Relaxed crystal structures

RbCrSe2 (R3m), relaxed in r2SCAN:
{"group": "R3m", "cell": {"a": 3.85, "c": 23.263}, "sites": [["Rb", "3a", 0, 0, 0], ["Cr", "3a", 0, 0, 0.1682], ["Se", "3a", 0, 0, 0.5586], ["Se", "3a", 0, 0, 0.7773]]}

LiCrTe2 (P-3m1), relaxed in r2SCAN:
{"group": "P-3m1", "cell": {"a": 4.038, "c": 6.668}, "sites": [["Cr", "1a", 0, 0, 0], ["Li", "1b", 0, 0, 0.5], ["Te", "2d", "1/3", "2/3", 0.2242]]}

LiCrTe2 (Fd-3m), relaxed in r2SCAN:
{"group": "Fd-3m", "origin": 2, "cell": {"a": 11.481}, "sites": [["Li", "16c", 0, 0, 0], ["Cr", "16d", 0.5, 0.5, 0.5], ["Te", "32e", 0.2584, 0.2584, 0.2584]]}

NaCrTe2 (Fd-3m), relaxed in r2SCAN:
{"group": "Fd-3m", "origin": 2, "cell": {"a": 11.843}, "sites": [["Na", "16c", 0, 0, 0], ["Cr", "16d", 0.5, 0.5, 0.5], ["Te", "32e", 0.2641, 0.2641, 0.2641]]}

KCrTe2 (P-3m1), relaxed in r2SCAN:
{"group": "P-3m1", "cell": {"a": 4.142, "c": 8.009}, "sites": [["Cr", "1a", 0, 0, 0], ["K", "1b", 0, 0, 0.5], ["Te", "2d", "1/3", "2/3", 0.1809]]}

KNaCr2Te4 (Imma), relaxed in r2SCAN:
{"group": "Imma", "cell": {"a": 8.654, "b": 8.457, "c": 12.089}, "sites": [["Cr", "4a", 0, 0, 0], ["Cr", "4d", 0.25, 0.25, 0.75], ["K", "4b", 0, 0, 0.5], ["Na", "4c", 0.25, 0.25, 0.25], ["Te", "8h", 0, 0.9707, 0.2296], ["Te", "8i", 0.2097, 0.25, 0.9857]]}
